Relaxed crystal structures

KCaVO4 (Cc), relaxed in HSE06:
{"group": "Cc", "cell": {"a": 5.759, "b": 10.057, "c": 9.956, "beta": 99.74}, "sites": [["K", "4a", 0, 1.0433, 0.3], ["Ca", "4a", 0.0859, 0.3052, 0.0467], ["V", "4a", 0.0853, 0.6324, -0.0731], ["O", "4a", 0.1549, 0.664, 0.7704], ["O", "4a", 0.9456, 0.4838, -0.0728], ["O", "4a", 0.9139, 0.758, -0.0321], ["O", "4a", 0.3454, 0.626, 0.0376]]}

KCaVO4 (P21/c), relaxed in HSE06:
{"group": "P2_1/n", "cell": {"a": 5.756, "b": 9.239, "c": 10.423, "beta": 96.95}, "sites": [["K", "4e", 0.77, 0.0143, 0.1429], ["Ca", "4e", 0.1409, 0.3281, 0.0519], ["V", "4e", 0.166, 0.2342, 0.3986], ["O", "4e", 0.2797, 0.0675, 0.4418], ["O", "4e", 0.0493, 0.245, 0.2412], ["O", "4e", -0.0385, 0.2844, 0.4948], ["O", "4e", 0.4006, 0.3427, 0.4321]]}

KCaVO4 (P21/c), relaxed in HSE06:
{"group": "P2_1/n", "cell": {"a": 5.918, "b": 10.704, "c": 9.991, "beta": 107.03}, "sites": [["K", "4e", -0.0456, 0.6688, 0.0723], ["Ca", "4e", 0.9379, 0.0518, 0.1605], ["V", "4e", 0.3898, 0.8988, 0.2276], ["O", "4e", 0.1619, 0.9031, 0.0735], ["O", "4e", 0.4548, 0.7499, 0.2819], ["O", "4e", 0.6272, 0.9822, 0.2184], ["O", "4e", 0.2686, 0.9738, 0.3385]]}

KCaVO4 (Pna21), relaxed in HSE06:
{"group": "Pna2_1", "cell": {"a": 9.217, "b": 10.272, "c": 5.695}, "sites": [["K", "4a", 0.0242, 0.6385, 0.27], ["Ca", "4a", 0.1657, 0.0436, 0.165], ["V", "4a", 0.2284, 0.8919, 0.7097], ["O", "4a", 0.0628, 0.9449, 0.8115], ["O", "4a", 0.2287, 0.7367, 0.6048], ["O", "4a", 0.2882, -0.0091, 0.4931], ["O", "4a", 0.3348, 0.9178, 0.9459]]}

KCa2CuV2O8 (P-1), relaxed in HSE06:
{"group": "P-1", "cell": {"a": 6.066, "b": 9.045, "c": 9.013, "alpha": 103.66, "beta": 100.86, "gamma": 92.92}, "sites": [["K", "2i", 0.7433, 0.475, 0.3503], ["Cu", "1a", 0, 0, 0], ["Cu", "1d", 0.5, 0, 0], ["Ca", "2i", 0.1988, 0.3442, 0.052], ["Ca", "2i", 0.3241, 0.8046, 0.4296], ["V", "2i", 0.1817, 0.1959, 0.377], ["V", "2i", 0.3032, 0.692, 0.0715], ["O", "2i", 0.2929, 0.0537, 0.4483], ["O", "2i", 0.0929, 0.1612, 0.1756], ["O", "2i", 0.9739, 0.267, 0.4695], ["O", "2i", 0.4054, 0.3273, 0.4263], ["O", "2i", 0.1524, 0.5548, -0.0794], ["O", "2i", 0.4123, 0.5972, 0.2044], ["O", "2i", 0.5081, 0.7976, 0.0145], ["O", "2i", 0.1139, 0.7926, 0.1526]]}

KCaVO4 (P-1), no spin, relaxed in HSE06:
{"group": "P-1", "cell": {"a": 6.182, "b": 8.907, "c": 8.805, "alpha": 94.14, "beta": 101.09, "gamma": 86.98}, "sites": [["K", "2i", 0.7258, 0.5016, 0.3582], ["K", "2i", 0.7573, -0.0201, 0.1324], ["Ca", "2i", 0.2202, 0.3644, 0.1271], ["Ca", "2i", 0.3136, 0.8252, 0.4121], ["V", "2i", 0.1917, 0.1703, 0.4422], ["V", "2i", 0.2702, 0.6819, 0.0272], ["O", "2i", 0.3419, 0.0809, 0.593], ["O", "2i", 0.1349, 0.0339, 0.302], ["O", "2i", 0.9621, 0.2652, 0.487], ["O", "2i", 0.3659, 0.2966, 0.393], ["O", "2i", 0.1765, 0.5253, 0.9181], ["O", "2i", 0.3354, 0.6277, 0.2158], ["O", "2i", 0.4835, 0.7544, -0.037], ["O", "2i", 0.0479, 0.7998, 0.0042]]}

KCaVO4 (P-1), relaxed in HSE06:
{"group": "P-1", "cell": {"a": 6.182, "b": 8.907, "c": 8.805, "alpha": 94.14, "beta": 101.08, "gamma": 86.98}, "sites": [["K", "2i", 0.7258, 0.5017, 0.3582], ["K", "2i", 0.7573, -0.0201, 0.1324], ["Ca", "2i", 0.2202, 0.3645, 0.1271], ["Ca", "2i", 0.3136, 0.8252, 0.4122], ["V", "2i", 0.1917, 0.1703, 0.4422], ["V", "2i", 0.2702, 0.6819, 0.0272], ["O", "2i", 0.3419, 0.0809, 0.593], ["O", "2i", 0.1349, 0.0338, 0.3021], ["O", "2i", 0.9621, 0.2652, 0.487], ["O", "2i", 0.3659, 0.2966, 0.393], ["O", "2i", 0.1766, 0.5253, 0.9181], ["O", "2i", 0.3354, 0.6277, 0.2158], ["O", "2i", 0.4835, 0.7544, -0.037], ["O", "2i", 0.0479, 0.7998, 0.0042]]}

KCaVO4 (P-1), relaxed in HSE06:
{"group": "P-1", "cell": {"a": 5.937, "b": 8.927, "c": 10.161, "alpha": 100.64, "beta": 97.01, "gamma": 88.62}, "sites": [["K", "2i", 0.7213, 0.464, 0.3305], ["K", "2i", 0.7996, 0.0295, 0.1468], ["Ca", "2i", 0.1851, 0.3666, 0.0828], ["Ca", "2i", 0.2421, 0.7834, 0.3878], ["V", "2i", 0.2104, 0.217, 0.4069], ["V", "2i", 0.2985, 0.694, 0.0515], ["O", "2i", 0.1818, 0.0257, 0.3752], ["O", "2i", 0.1033, 0.283, 0.2659], ["O", "2i", 0.0532, 0.296, 0.5321], ["O", "2i", 0.4872, 0.2704, 0.454], ["O", "2i", 0.2004, 0.5406, 0.9354], ["O", "2i", 0.3465, 0.6248, 0.2004], ["O", "2i", 0.5208, 0.7762, 0.0015], ["O", "2i", 0.0745, 0.8127, 0.0561]]}

KCaVO4 (P21/c), relaxed in HSE06:
{"group": "P2_1/n", "cell": {"a": 5.812, "b": 10.057, "c": 8.981, "beta": 77.17}, "sites": [["K", "4e", 0.1125, 0.4891, 0.1814], ["Ca", "4e", 0.978, 0.1744, 0.9238], ["V", "4e", 0.9398, 0.1778, 0.2758], ["O", "4e", 0.0288, 0.0495, 0.1476], ["O", "4e", 0.1748, 0.2472, 0.3312], ["O", "4e", 0.7213, 0.1375, 0.4255], ["O", "4e", 0.8092, 0.2909, 0.1838]]}
